Relaxed crystal structures

CsMgH3 (Pm-3m), relaxed in r2SCAN:
{"group": "Pm-3m", "cell": {"a": 4.241}, "sites": [["Cs", "1a", 0, 0, 0], ["Mg", "1b", 0.5, 0.5, 0.5], ["H", "3c", 0, 0.5, 0.5]]}

CsCH3 (P63mc), relaxed in r2SCAN:
{"group": "P6_3mc", "cell": {"a": 4.586, "c": 9.371}, "sites": [["Cs", "2a", 0, 0, 0], ["C", "2b", "1/3", "2/3", 0.2027], ["H", "6c", 0.4617, 0.5383, 0.2485]]}

KBH3 (R-3m), relaxed in r2SCAN:
{"group": "R-3m", "cell": {"a": 5.275, "c": 15.434}, "sites": [["K", "6c", 0, 0, 0.2568], ["B", "6c", 0, 0, 0.0568], ["H", "18h", 0.1248, -0.1248, 0.0891]]}

KAlH3 (R-3m), relaxed in r2SCAN:
{"group": "R-3m", "cell": {"a": 5.783, "c": 20.886}, "sites": [["K", "6c", 0, 0, 0.224], ["Al", "6c", 0, 0, 0.062], ["H", "18h", 0.1467, -0.1467, 0.0975]]}

KAuH3 (I4/mmm), relaxed in r2SCAN:
{"group": "I4/mmm", "cell": {"a": 5.842, "c": 8.442}, "sites": [["K", "4d", 0, 0.5, 0.25], ["Au", "2a", 0, 0, 0], ["Au", "2b", 0, 0, 0.5], ["H", "8h", 0.2003, 0.2003, 0], ["H", "4e", 0, 0, 0.3037]]}

CsZnH3 (P63/mmc), relaxed in r2SCAN:
{"group": "P6_3/mmc", "cell": {"a": 6.332, "c": 5.583}, "sites": [["Cs", "2d", "1/3", "2/3", 0.75], ["Zn", "2b", 0, 0, 0.25], ["H", "6h", 0.1465, 0.293, 0.25]]}

KZnH3 (Pm-3m), relaxed in r2SCAN:
{"group": "Pm-3m", "cell": {"a": 3.814}, "sites": [["K", "1a", 0, 0, 0], ["Zn", "1b", 0.5, 0.5, 0.5], ["H", "3c", 0, 0.5, 0.5]]}
